Relaxed point defects in Hg3SeS2 (Cc)

Each is one defect in a periodic cell, named by the atoms that it adds and removes. Nearby atoms may have rearranged, and its site needn't be the most stable one. Unless it was free, the lattice is the bulk crystal's, which may come from another functional.

One Hg vacancy (Hg23S16Se8), relaxed in r2SCAN+rVV10:
47
Lattice="-6.1089 -6.3432 6.8853 -6.1089 6.3432 6.8853 -2.4209 25.373 -13.7969" pbc="T T T"
Hg -4.021 24.415 -10.458
Hg -3.161 19.458 -9.683
S -4.501 22.096 -9.423
Hg -8.315 28.483 -7.007
Hg -4.7 17.83 -6.721
Se -6.067 20.053 -6.153
Se -2.26 13.629 -6.076
S -6.254 24.229 -6.118
S -5.96 15.701 -6.029
Hg -5.833 11.527 -3.656
Hg -6.311 16.17 -3.593
Hg -6.297 20.367 -3.571
Hg -9.884 22.088 -3.587
Hg -2.361 9.598 -3.338
Se -3.481 11.905 -2.602
S -7.013 13.803 -2.567
S -7.396 22.42 -2.556
Se -11.185 24.253 -2.571
Se -7.515 18.177 -2.541
S -11.099 20.111 -2.533
Hg -3.474 7.662 -0.117
Hg -6.982 9.438 -0.097
Hg -7.204 13.616 0.015
Hg -7.015 17.548 -0.021
Hg -10.883 19.752 0.034
Hg -3.324 3.182 0.137
Hg -10.821 16.047 0.113
S -4.69 5.349 0.768
S -8.436 15.723 0.92
S -8.378 11.538 0.98
S -4.771 9.408 1.135
Hg -5.332 5.66 3.131
Hg -8.894 8.197 3.095
Hg -5.12 1.114 3.543
Hg -8.6 11.968 3.481
S -6.033 3.421 4.247
S -9.941 13.99 4.232
S -6.356 7.554 4.395
S -9.944 9.865 4.459
Se -6.41 -0.604 5.102
Hg -9.878 5.009 6.802
Hg -6.361 -5.451 7.139
Se -7.025 0.615 7.066
S -7.06 -3.134 7.746
S -7.34 5.032 7.743
Se -10.835 7.359 7.847
Hg -10.43 2.394 11.078

Na in place of one Hg atom (Hg23NaS16Se8, charge +1), relaxed in r2SCAN+rVV10:
48
Lattice="-6.1089 -6.3432 6.8853 -6.1089 6.3432 6.8853 -8.5297 -6.3432 -6.9116" pbc="T T T"
Hg -9.871 -3.37 -3.533
Hg -9.788 -7.367 -3.295
S -7.362 -3.204 -2.596
S -11.009 -5.316 -2.456
Na -13.288 -8.972 -0.484
Hg -3.714 -1.129 -0.063
Hg -10.897 -0.831 -0.143
Hg -7.447 -3.198 -0.038
Hg -10.953 -5.1 0.146
Hg -14.392 -3.217 0.062
Se -14.926 -5.812 0.708
S -4.868 -3.29 0.724
S -8.452 -0.999 0.79
S -12.011 -2.917 0.904
Se -8.491 -5.395 0.962
S -12.9 -6.683 1.086
Hg -15.749 -5.023 3.064
Hg -5.295 -3.152 3.137
Hg -8.539 -1.182 3.306
Hg -11.941 1.347 3.266
Hg -12.189 -3.198 3.427
Hg -4.956 0.974 3.564
Hg -8.465 -5.26 3.674
Hg -12.83 -7.222 3.811
Hg -8.444 3.317 3.866
Se -16.905 -7.319 4.134
Se -10.017 -7.349 4.193
S -17.152 -3.208 4.158
Se -13.328 -0.884 4.212
S -9.763 -3.142 4.337
S -9.612 1.047 4.267
S -6.006 3.209 4.37
S -6.088 -5.23 4.502
Se -6.155 -1.122 4.484
S -13.537 -4.985 4.559
Hg -16.261 -3.566 6.408
Hg -10.298 0.807 6.61
Hg -9.446 -2.863 6.84
Hg -13.34 -1.224 6.787
Hg -6.66 -5.452 7.22
Hg -13.127 -5.297 7.221
Se -18.336 -5.06 7.585
Se -10.642 -5.177 7.834
S -7.123 -3.103 7.762
S -7.386 4.998 7.828
S -10.962 -1.128 7.919
S -14.463 -3.187 7.958
Hg -10.958 -0.93 10.615

Na in place of one Hg atom (Hg47NaS32Se16, charge -1), relaxed in r2SCAN+rVV10:
96
Lattice="-4.8984 0 13.7838 14.6386 0 0.0263 7.3193 12.6865 0.0132" pbc="T T T"
Hg 7.33 1.054 0.013
Hg 18.296 7.397 0.036
Hg 7.424 9.605 0.04
Hg 14.742 9.59 0.029
Hg 3.705 3.237 0.057
Hg 7.38 5.178 0.121
Hg 14.701 5.183 0.111
Hg 11.022 11.549 0.133
Hg 18.39 11.577 0.147
S 13.445 3.14 0.806
Se 2.464 1.06 0.929
Se 9.813 1.1 0.908
S 6.12 3.122 0.922
S 9.794 5.299 0.92
S 17.124 5.315 0.941
Se 6.158 7.418 0.89
Se 13.503 7.425 0.938
S 9.816 9.45 0.916
S 17.131 9.498 0.932
S 13.464 11.635 0.892
S 20.81 11.644 0.941
Na 13.629 2.917 3.405
Hg 13.468 11.611 3.429
Hg 6.18 3.087 3.487
Hg 2.454 5.301 3.48
Hg 9.855 5.321 3.493
Hg 6.221 7.478 3.532
Hg 17.18 9.426 3.495
Hg 9.849 9.462 3.476
Hg 6.048 11.665 3.482
Hg 2.536 1.201 3.604
Hg 9.84 1.174 3.569
Hg 13.409 7.446 3.62
S 4.968 1.013 4.344
Se 12.323 5.176 4.303
Se 4.964 5.286 4.348
Se 8.584 11.63 4.329
S 12.188 0.985 4.418
S 1.362 3.243 4.42
S 8.58 3.239 4.351
S 8.62 7.397 4.359
S 15.885 7.406 4.355
S 4.937 9.517 4.35
S 12.242 9.569 4.373
Se 15.927 11.611 4.359
Hg 12.169 1.02 6.919
Hg 4.9 1.052 6.889
Hg 1.327 3.27 6.927
Hg 8.653 3.25 6.901
Hg 12.259 5.195 6.907
Hg 8.55 7.39 6.91
Hg 15.856 7.362 6.895
Hg 4.972 9.569 6.903
Hg 12.287 9.611 6.933
Hg 4.948 5.176 6.992
Hg 15.924 11.532 7.005
Hg 8.583 11.572 6.973
Se 0.036 1.089 7.802
Se 7.389 1.073 7.794
S 3.718 3.118 7.83
S 11.03 3.138 7.822
S 7.373 5.291 7.79
S 14.663 5.294 7.828
Se 3.707 7.398 7.794
Se 11.05 7.413 7.786
S 7.365 9.48 7.808
S 14.679 9.464 7.823
S 11.012 11.648 7.797
S 18.338 11.595 7.833
Hg -0.028 5.3 10.341
Hg 7.337 5.294 10.337
Hg 3.674 11.596 10.343
Hg 10.993 11.66 10.34
Hg 0.039 1.154 10.444
Hg 7.391 1.166 10.447
Hg 3.723 3.088 10.383
Hg 11.047 3.109 10.378
Hg 3.723 7.469 10.442
Hg 11.057 7.522 10.426
Hg 7.404 9.425 10.363
Hg 14.722 9.456 10.375
S 2.465 1.043 11.246
S 9.819 1.024 11.213
S 6.122 3.221 11.228
Se 9.824 5.306 11.235
S 6.143 7.384 11.247
S -1.201 3.217 11.272
Se 2.468 5.264 11.251
S 13.462 7.41 11.268
S 2.47 9.535 11.264
S 9.798 9.572 11.253
Se 6.154 11.603 11.261
Se 13.473 11.629 11.268
Hg 9.716 1.083 13.757
Hg 6.177 3.287 13.791
Hg 6.133 7.354 13.802

One interstitial Ag atom (AgHg24S16Se8), relaxed in r2SCAN+rVV10 with the lattice free:
49
Lattice="6.1367 6.3658 -6.8836 6.0968 -6.4118 -6.9615 -2.4085 25.4631 -13.773" pbc="T T T"
S 7.441 22.29 -23.677
Hg 6.932 21.456 -21.525
Hg 3.797 24.018 -20.734
Hg 7.446 17.882 -20.642
Hg 3.851 28.744 -20.588
Se 9.865 13.731 -19.831
S 6.203 15.863 -19.769
Se 6.095 20.04 -19.676
Hg 2.718 26.519 -17.394
Hg 10.11 9.459 -17.185
Hg 6.142 11.858 -17.179
Hg 6.325 15.935 -17.208
Hg 2.517 22.234 -17.239
Hg 2.642 18.184 -17.146
S 8.769 7.403 -16.413
Se 8.67 11.603 -16.366
Se 5.149 18.194 -16.402
S 4.953 13.931 -16.332
S 1.308 20.174 -16.321
S 4.937 22.475 -16.346
Se 1.373 24.462 -16.332
Hg 4.898 9.544 -13.856
Hg 8.631 3.238 -13.817
Hg 8.701 7.441 -13.802
Hg 4.889 13.647 -13.805
Hg 5.13 17.986 -13.764
Hg 1.242 20.196 -13.769
S 7.372 9.494 -13.081
S 7.493 5.34 -12.945
S 3.72 11.62 -12.896
S 4.041 15.889 -12.795
Ag 1.929 16.925 -12.797
S -0.053 18.198 -12.8
Hg 7.413 5.364 -10.403
Hg 7.443 1.173 -10.328
Hg 3.782 7.442 -10.282
Hg 3.723 11.626 -10.326
Hg 0.297 14.225 -10.025
Se 6.22 -1.096 -9.568
S 6.227 7.45 -9.458
S 6.325 3.269 -9.394
S 2.572 9.546 -9.425
Hg 5.982 -5.508 -7.002
Hg 2.53 5.269 -6.814
Se 5.09 0.957 -6.215
S 4.905 -3.361 -6.027
Se 1.272 7.454 -6.009
S 4.924 5.242 -5.899
Hg 1.17 3.144 -3.69

One interstitial H atom (HHg24S16Se8, charge +1), relaxed in r2SCAN+rVV10:
49
Lattice="-6.1089 -6.3432 6.8853 -6.1089 6.3432 6.8853 -8.5297 -6.3432 -6.9116" pbc="T T T"
Hg -9.793 -7.397 -3.542
Hg -9.995 -3.26 -3.501
S -7.297 -3.17 -3.003
S -10.958 -5.354 -2.577
Hg -14.616 -11.617 -0.033
Hg -10.91 -9.433 0.028
Hg -11.059 -5.273 -0.029
Hg -14.565 -3.086 -0.027
Hg -10.951 -1.194 0.041
Hg -14.544 -7.489 0.093
Hg -3.593 -1.057 0.126
Hg -7.155 -3.045 0.607
Se -8.49 -5.262 0.787
S -1.14 -1.036 0.847
S -12.118 -7.385 0.893
S -12.17 -3.21 0.895
S -4.722 -3.209 0.904
S -8.511 -1.013 0.867
H -13.383 -9.507 2.531
Hg -15.777 -5.175 3.449
Hg -8.415 3.09 3.377
Hg -12.089 -7.215 3.496
Hg -8.497 -5.25 3.467
Hg -4.707 -3.275 3.525
Hg -12.115 -3.214 3.473
Hg -8.565 -0.995 3.482
Hg -12.028 0.907 3.532
Hg -4.889 1.096 3.585
Se -17.021 -7.358 4.294
S -13.38 -5.251 4.33
S -6.068 -5.264 4.306
S -16.972 -3.134 4.341
S -9.693 -3.146 4.26
Se -6.051 -1.134 4.33
S -6.042 3.211 4.324
Se -9.642 -7.458 4.351
Se -13.426 -1.111 4.352
S -9.668 1.105 4.362
Hg -9.683 -3.109 6.802
Hg -13.4 -5.283 6.889
Hg -9.772 0.965 6.926
Hg -13.3 -1.142 7.02
Se -18.215 -5.298 7.732
S -14.591 -3.198 7.734
S -7.297 -3.206 7.739
Se -7.248 1.077 7.734
Se -10.925 -5.227 7.798
S -10.901 -1.1 7.798
Hg -11.023 -1.02 10.38

One interstitial H atom (HHg24S16Se8, charge -1), loosely relaxed in r2SCAN+rVV10:
49
Lattice="-6.1089 -6.3432 6.8853 -6.1089 6.3432 6.8853 -8.5297 -6.3432 -6.9116" pbc="T T T"
Hg -9.867 -7.379 -3.526
Hg -9.57 -3.32 -3.492
S -7.115 -3.373 -2.673
S -10.936 -5.269 -2.586
Hg -10.863 -9.367 -0.084
Hg -7.225 -3.133 -0.086
Hg -14.575 -7.47 0.039
Hg -11.026 -5.227 -0.013
Hg -14.557 -3.103 0.003
Hg -3.634 -1.131 0.068
Hg -10.973 -1.015 0.124
S -12.133 -7.364 0.84
Se -8.509 -5.263 0.838
S -8.482 -1.104 0.831
S -1.191 -1.039 0.836
S -4.857 -3.175 0.91
S -12.146 -3.144 0.902
H -11.153 -0.446 2.825
Hg -12.216 -7.495 3.411
Hg -8.611 -0.923 3.4
Hg -12.004 0.933 3.421
Hg -8.594 -5.091 3.477
Hg -4.845 -3.3 3.507
Hg -12.19 -3.093 3.482
Hg -15.674 -5.187 3.604
Hg -4.852 1.12 3.552
Hg -8.348 3.189 3.559
S -6.136 -5.351 4.195
S -17.058 -3.169 4.229
Se -16.857 -7.463 4.312
Se -9.703 -7.359 4.299
S -13.246 -5.337 4.317
S -9.745 -3.043 4.333
Se -6.057 -1.094 4.302
S -5.922 3.269 4.355
Se -13.598 -1.159 4.485
S -9.439 1.167 4.52
Hg -6.237 -5.272 6.754
Hg -13.458 -5.32 6.866
Hg -9.741 -3.057 6.895
Hg -9.742 1.082 7.012
Hg -13.421 -1.213 7.119
Se -18.369 -5.147 7.466
S -7.318 -3.186 7.741
Se -10.942 -5.25 7.771
S -10.956 -1.017 7.793
S -14.646 -3.294 7.864
Se -7.204 1.076 7.851
Hg -10.808 -1.002 10.367

One interstitial Mg atom (Hg24MgS16Se8, charge +2), relaxed in r2SCAN+rVV10:
49
Lattice="-6.1089 -6.3432 6.8853 -6.1089 6.3432 6.8853 -8.5297 -6.3432 -6.9116" pbc="T T T"
Hg -9.796 -7.384 -3.424
Hg -9.679 -3.262 -3.42
S -10.922 -5.29 -2.611
S -7.283 -3.088 -2.529
Hg -10.989 -9.415 -0.137
Hg -11.056 -5.323 -0.086
Hg -11.015 -1.227 -0.072
Hg -7.291 -3.19 0.017
Hg -14.536 -3.104 0.013
Hg -14.549 -7.505 0.087
Hg -3.541 -1.163 0.11
S -4.876 -3.177 0.849
S -12.126 -7.414 0.859
Se -8.568 -5.276 0.92
S -12.142 -3.243 0.872
S -1.129 -1.087 0.916
S -8.536 -0.975 0.923
Mg -9.723 1.028 1.783
Hg -12.192 -7.414 3.399
Hg -15.756 -5.19 3.422
Hg -12.04 -3.264 3.417
Hg -4.806 -3.253 3.415
Hg -4.825 1.151 3.479
Hg -8.411 -5.245 3.577
Hg -8.433 -1.163 3.651
Hg -12.371 1.08 3.692
Hg -8.368 3.187 3.66
Se -16.99 -7.39 4.225
S -13.346 -5.299 4.209
S -17.028 -3.176 4.242
S -9.731 1.037 4.238
Se -9.72 -7.404 4.338
S -5.984 -5.308 4.314
S -9.689 -3.198 4.347
Se -5.944 -1.075 4.342
Se -13.401 -1.202 4.356
S -5.974 3.205 4.355
Hg -13.28 -5.333 6.707
Hg -6.353 -5.314 6.804
Hg -9.641 -3.113 6.915
Hg -13.431 -1.084 7
Hg -9.846 1.018 7.134
Se -10.882 -5.289 7.742
S -10.984 -1.127 7.732
Se -7.287 1.056 7.679
Se -18.267 -5.291 7.805
S -14.638 -3.329 7.801
S -7.248 -3.204 7.801
Hg -10.972 -1.065 10.299

One interstitial B atom (BHg24S16Se8, charge +3), loosely relaxed in r2SCAN+rVV10:
49
Lattice="-6.1089 -6.3432 6.8853 -6.1089 6.3432 6.8853 -8.5297 -6.3432 -6.9116" pbc="T T T"
Hg -9.802 -7.37 -3.407
Hg -9.676 -3.277 -3.402
S -10.959 -5.286 -2.665
S -7.234 -3.143 -2.609
Hg -11.11 -5.302 -0.172
Hg -6.99 -3.505 -0.175
Hg -14.472 -7.607 0.131
Hg -14.464 -3.012 0.111
Hg -3.543 -1.17 0.085
Hg -11.033 -1.006 0.057
S -12.031 -7.446 0.769
S -12.047 -3.179 0.816
Se -8.617 -5.215 0.91
S -1.175 -1.079 0.938
S -4.818 -3.164 0.98
S -8.63 -0.513 1.122
B -9.004 1.083 1.946
Hg -12.256 -7.437 3.262
Hg -12.093 -3.243 3.333
Hg -12.319 1.058 3.347
Hg -15.856 -5.168 3.357
Hg -4.883 1.164 3.46
Hg -8.366 -5.219 3.57
Hg -4.773 -3.2 3.628
S -9.6 1.1 3.681
Hg -8.455 -1.295 3.788
S -13.385 -5.304 4.046
Se -16.884 -7.391 4.329
Se -9.826 -7.288 4.34
S -5.992 -5.301 4.309
S -16.975 -3.152 4.317
Se -13.369 -1.146 4.329
S -9.773 -3.255 4.363
Se -5.984 -1.029 4.385
S -5.96 3.197 4.428
Hg -13.117 -5.369 6.457
Hg -6.449 -5.284 6.812
Hg -17.039 -3.244 6.854
Hg -9.691 -3.11 6.903
Hg -13.139 -0.688 6.865
Hg -9.72 1.022 7.534
Se -18.516 -5.249 7.633
Se -7.159 1.048 7.626
Se -10.889 -5.302 7.75
S -7.327 -3.17 7.823
S -10.928 -1.127 7.891
S -14.689 -3.688 7.981
Hg -10.87 -1.078 10.539
Hg -14.4 -2.858 10.606

One interstitial B atom (BHg24S16Se8, charge +1), loosely relaxed in r2SCAN+rVV10:
49
Lattice="-6.1089 -6.3432 6.8853 -6.1089 6.3432 6.8853 -8.5297 -6.3432 -6.9116" pbc="T T T"
Hg -9.637 -7.407 -3.545
Hg -9.523 -3.148 -3.266
S -10.787 -5.295 -2.616
S -7.1 -3.117 -2.592
Hg -11.587 -8.408 -0.835
Hg -11.089 -4.887 -0.135
Hg -7.284 -3.188 -0.036
Hg -10.775 -0.876 -0.002
Hg -14.371 -3.054 0.235
Hg -3.733 -0.921 0.249
S -12.433 -6.937 0.795
S -4.833 -3.167 0.794
S -1.149 -0.954 0.847
S -8.409 -1.12 0.882
Se -8.602 -5.264 0.977
S -12.031 -2.938 1.088
Hg -11.171 -8.494 2.68
Hg -4.684 -3.243 3.273
Hg -15.408 -5.597 3.424
Hg -8.641 -0.932 3.374
Hg -8.258 -5.149 3.638
Hg -11.877 -3.799 3.564
Hg -4.713 0.941 3.562
Hg -12.474 0.908 3.834
S -13.075 -5.853 4.213
S -16.896 -3.261 4.177
Se -17.106 -7.426 4.27
Se -13.29 -1.471 4.339
Se -6.083 -1.17 4.306
Hg -8.344 3.06 4.323
S -5.83 -5.265 4.389
S -9.588 -3.121 4.4
S -9.787 1.023 4.443
Se -9.545 -7.319 4.469
S -5.877 3.046 4.551
Hg -13.7 -5.293 6.528
Hg -6.429 -5.108 6.819
Hg -13.579 -1.005 6.896
Hg -6.44 -0.81 6.896
Hg -9.625 -3.221 6.981
Hg -10.103 0.856 6.997
Se -11.157 -5.156 7.833
S -11.134 -1.238 7.826
Se -17.955 -5.028 7.862
S -14.827 -3.519 7.867
S -7.248 -3.042 7.878
Se -7.517 1.339 7.856
B -16.533 -3.757 8.285
Hg -11.205 -1.173 10.36

One interstitial B atom (BHg24S16Se8, charge +2, atomic moments summing to 0.6 μB), loosely relaxed in r2SCAN+rVV10:
49
Lattice="-6.1089 -6.3432 6.8853 -6.1089 6.3432 6.8853 -8.5297 -6.3432 -6.9116" pbc="T T T"
Hg -9.724 -7.303 -3.587
Hg -9.607 -3.136 -3.27
S -10.835 -5.27 -2.587
S -7.163 -3.095 -2.595
Hg -11.465 -8.564 -0.91
Hg -11.036 -4.973 -0.075
Hg -7.244 -3.038 -0.035
Hg -10.838 -1.025 0.126
Hg -14.465 -3.043 0.163
Hg -3.748 -1.009 0.15
S -12.317 -7.117 0.767
S -4.834 -3.199 0.781
S -1.187 -0.982 0.798
Se -8.557 -5.189 0.914
S -8.447 -1.051 0.945
S -12.116 -3.034 1.066
Hg -11.4 -8.406 2.779
Hg -4.814 -3.24 3.285
Hg -8.579 -1.05 3.474
Hg -15.451 -5.507 3.592
Hg -8.386 -5.225 3.565
Hg -12.001 -3.657 3.606
Hg -4.744 1.012 3.552
Hg -12.336 0.966 3.868
S -16.916 -3.269 3.971
Hg -8.317 2.921 4.146
S -13.104 -5.754 4.289
S -5.936 -5.262 4.346
Se -13.37 -1.369 4.284
Se -6.042 -1.139 4.333
Se -17.114 -7.388 4.372
Se -9.553 -7.45 4.382
S -9.636 -3.178 4.389
S -9.776 0.941 4.468
S -5.882 3.093 4.49
Hg -13.552 -5.319 6.714
Hg -6.549 -5.138 6.746
Hg -13.34 -0.794 6.81
Hg -9.686 -3.134 6.941
Hg -6.351 -0.982 6.945
Hg -9.857 0.923 7.062
Se -11.064 -5.189 7.817
S -11.047 -1.157 7.837
Se -17.948 -4.977 7.886
S -7.294 -3.111 7.905
Se -7.352 1.21 7.88
S -14.839 -3.394 7.952
B -16.503 -3.788 8.237
Hg -11.121 -1.119 10.38

One interstitial F atom (FHg24S16Se8, charge +1), loosely relaxed in r2SCAN+rVV10:
49
Lattice="-6.1089 -6.3432 6.8853 -6.1089 6.3432 6.8853 -8.5297 -6.3432 -6.9116" pbc="T T T"
Hg -9.719 -7.315 -3.481
Hg -9.62 -3.369 -3.494
S -10.877 -5.303 -2.496
S -7.265 -3.081 -2.499
Hg -10.844 -1.418 -0.279
Hg -10.822 -9.284 -0.155
Hg -14.531 -3.129 -0.117
Hg -14.559 -7.492 -0.047
Hg -10.949 -5.316 0.121
Hg -7.29 -3.05 0.142
Hg -3.654 -1.191 0.082
S -8.558 -0.989 0.826
S -12.151 -7.428 0.867
Se -8.426 -5.304 0.925
S -4.844 -3.257 0.885
S -12.144 -3.201 0.876
S -1.188 -1.165 0.884
F -11.352 0.905 1.906
Hg -12.136 -7.405 3.431
Hg -4.778 -3.193 3.448
Hg -8.685 -1.025 3.353
Hg -8.496 3.078 3.445
Hg -11.991 -3.236 3.451
Hg -15.645 -5.158 3.57
Hg -8.306 -5.229 3.597
Hg -4.761 1.091 3.59
Se -16.936 -7.433 4.038
S -16.969 -3.116 4.199
Se -6.104 -1.076 4.245
Se -9.637 -7.406 4.322
S -13.244 -5.28 4.315
S -9.61 -3.173 4.33
Se -13.313 -1.09 4.29
Hg -12.056 1.197 4.303
S -6.036 3.176 4.268
S -5.875 -5.299 4.412
S -9.588 1.041 4.495
Hg -13.327 -5.312 6.882
Hg -9.704 -3.081 6.893
Hg -6.391 -5.356 6.964
Hg -13.439 -1.227 6.962
Se -18.244 -5.334 7.136
Hg -9.645 0.993 7.125
S -10.975 -1.073 7.737
Se -10.862 -5.282 7.796
S -14.633 -3.295 7.768
S -7.271 -3.177 7.754
Se -7.135 1.059 7.808
Hg -11.008 -1.083 10.292

One interstitial F atom (FHg24S16Se8, atomic moments summing to 0.8 μB), loosely relaxed in r2SCAN+rVV10:
49
Lattice="-6.1089 -6.3432 6.8853 -6.1089 6.3432 6.8853 -8.5297 -6.3432 -6.9116" pbc="T T T"
Hg -9.766 -7.399 -3.455
Hg -9.631 -3.237 -3.453
S -10.879 -5.281 -2.576
S -7.207 -3.117 -2.629
Hg -14.607 -11.588 -0.052
Hg -7.172 -3.068 -0.066
Hg -10.951 -5.366 0.036
Hg -14.509 -3.134 -0.04
Hg -10.918 -1.105 0.053
Hg -10.787 -9.329 0.156
Hg -3.49 -1.14 0.254
S -12.32 -7.391 0.704
S -12.111 -3.205 0.834
S -8.47 -1.058 0.818
Se -8.442 -5.163 0.86
S -4.799 -3.184 0.915
S -1.052 -1.046 0.888
F -9.764 -7.492 1.996
Hg -12.173 -7.408 3.249
Hg -12.122 -3.194 3.402
Hg -8.584 -1.028 3.371
Hg -8.467 3.085 3.371
Hg -8.525 -5.253 3.538
Hg -15.789 -5.169 3.53
Hg -4.749 -3.246 3.519
Hg -12.189 1.073 3.495
Hg -4.79 1.155 3.631
S -13.309 -5.317 4.191
Se -17.005 -7.408 4.269
S -6.055 -5.284 4.293
S -9.711 -3.128 4.302
Se -6.065 -1.068 4.266
S -9.73 1.058 4.284
S -6.055 3.234 4.297
S -17.004 -3.123 4.371
Se -13.38 -1.092 4.371
Se -9.699 -7.45 4.461
Hg -13.308 -5.428 6.718
Hg -9.844 1.048 6.841
Hg -9.771 -3.083 6.869
Hg -6.245 -1.129 6.926
Hg -13.518 -1.138 7.095
Se -18.222 -5.226 7.725
S -14.477 -3.388 7.694
S -10.987 -1.038 7.73
Se -10.889 -5.293 7.805
S -7.347 -3.23 7.764
Se -7.332 1.117 7.76
Hg -10.982 -1.023 10.294

One interstitial F atom (FHg48S32Se16, charge -1), relaxed in r2SCAN+rVV10:
97
Lattice="-4.8984 0 13.7838 14.6386 0 0.0263 7.3193 12.6865 0.0132" pbc="T T T"
Hg 3.741 3.267 0.012
Hg 10.959 7.385 0.043
Hg 7.408 9.587 0.027
Hg 7.385 5.206 0.1
Hg 14.701 5.187 0.143
Hg 14.73 9.599 0.053
Hg 11.04 11.525 0.093
Hg 18.356 11.526 0.103
Se 2.497 1.073 0.872
Se 9.817 1.072 0.884
S 6.135 3.132 0.911
S 13.446 3.112 0.934
S 9.793 5.28 0.941
S 17.131 5.306 0.928
Se 6.14 7.417 0.908
Se 13.466 7.417 0.924
S 17.125 9.463 0.935
S 20.777 11.638 0.921
S 13.457 11.652 0.917
S 9.787 9.483 0.953
Hg 2.429 5.317 3.442
Hg 6.102 11.633 3.442
Hg 9.829 1.14 3.529
Hg 2.509 1.171 3.518
Hg 6.185 3.113 3.468
Hg 13.499 3.077 3.484
Hg 9.731 5.331 3.491
Hg 9.823 9.415 3.516
Hg 17.143 9.427 3.484
Hg 13.41 11.672 3.456
Hg 6.204 7.501 3.566
Hg 13.458 7.499 3.57
S 1.252 3.224 4.349
S 8.58 3.199 4.347
Se 4.92 5.288 4.33
Se 12.248 5.26 4.338
S 4.897 9.555 4.329
Se 8.596 11.641 4.328
S 12.239 1.036 4.363
S 4.919 1.072 4.352
S 8.584 7.398 4.433
S 15.882 7.396 4.376
S 12.236 9.584 4.356
Se 15.904 11.617 4.359
Hg 12.195 1.032 6.912
Hg 4.877 1.056 6.903
Hg 8.625 3.227 6.906
Hg 1.296 3.254 6.91
Hg 15.846 7.389 6.929
Hg 4.924 9.601 6.885
Hg 12.292 9.616 6.917
Hg 4.905 5.197 6.98
Hg 12.266 5.174 6.989
Hg 15.903 11.545 7.01
Hg 8.6 11.575 6.976
Hg 8.518 7.404 7.059
S 7.317 5.224 7.736
Se 11.102 7.416 7.736
S 7.297 9.563 7.738
Se 0.039 1.092 7.794
Se 7.36 1.065 7.809
S 3.676 3.127 7.808
S 11.012 3.119 7.813
S 14.681 5.292 7.812
Se 3.694 7.422 7.803
S 14.677 9.48 7.826
S 11.016 11.65 7.799
S 18.315 11.642 7.815
F 8.549 7.417 9.535
Hg -0.06 5.319 10.337
Hg 7.365 5.407 10.298
Hg 7.401 9.362 10.331
Hg 3.666 11.615 10.34
Hg 3.772 3.119 10.372
Hg 11.069 3.065 10.379
Hg 10.885 7.497 10.398
Hg 14.668 9.413 10.39
Hg 10.976 11.654 10.355
Hg 0.061 1.115 10.453
Hg 7.374 1.197 10.468
Hg 3.665 7.487 10.466
S 9.799 1.019 11.244
S 2.49 1.076 11.231
S -1.178 3.194 11.242
S 6.155 3.274 11.241
Se 2.435 5.258 11.238
S 13.374 7.392 11.223
Se 6.159 11.568 11.229
Se 13.474 11.639 11.243
Se 9.837 5.196 11.302
S 6.037 7.384 11.311
S 2.425 9.565 11.255
S 9.803 9.628 11.312
Hg 2.42 1.046 13.775
Hg 9.739 1.045 13.788
Hg 6.164 3.266 13.787
Hg 13.404 7.387 13.754

One interstitial O atom (Hg24OS16Se8, charge -2), relaxed in r2SCAN+rVV10:
49
Lattice="-6.1089 -6.3432 6.8853 -6.1089 6.3432 6.8853 -8.5297 -6.3432 -6.9116" pbc="T T T"
Hg -9.902 -7.337 -3.389
Hg -9.811 -3.285 -3.362
S -7.336 -3.116 -2.663
S -11.122 -5.286 -2.622
Hg -11.007 -9.362 -0.111
Hg -10.988 -5.305 -0.08
Hg -7.251 -3.114 -0.097
Hg -11.022 -1.186 0.003
Hg -3.518 -1.177 -0.026
Hg -14.543 -3.108 0.089
Hg -14.608 -7.447 0.193
S -8.595 -1.17 0.712
Se -8.48 -5.277 0.827
S -12.157 -7.351 0.926
S -12.136 -3.253 0.942
S -4.873 -3.142 0.888
S -1.149 -1.048 0.932
O -7.345 1.079 2.607
Hg -8.41 -0.788 3.33
Hg -5.157 1.099 3.337
Hg -8.379 2.893 3.353
Hg -12.152 -7.357 3.512
Hg -15.568 -5.199 3.53
Hg -8.617 -5.208 3.52
Hg -12.032 -3.266 3.533
Hg -4.825 -3.307 3.458
Hg -12.222 1.143 3.458
Se -9.595 -7.577 4.202
Se -17.02 -7.334 4.235
S -17.029 -3.213 4.216
S -9.592 -2.975 4.204
Se -13.436 -1.093 4.194
S -6.13 -5.311 4.295
S -13.248 -5.284 4.465
Se -5.953 -1.201 4.482
S -9.928 1.042 4.453
S -5.958 3.271 4.488
Hg -9.599 -3.066 6.755
Hg -13.355 -1.122 6.849
Hg -6.158 -5.294 6.861
Hg -9.958 1.028 6.956
Hg -13.485 -5.281 7.182
Se -10.779 -5.27 7.562
S -14.732 -3.069 7.573
Se -18.269 -5.253 7.678
S -7.275 -3.215 7.832
S -10.965 -1.141 7.783
Se -7.364 1.092 7.794
Hg -11.038 -1.056 10.352
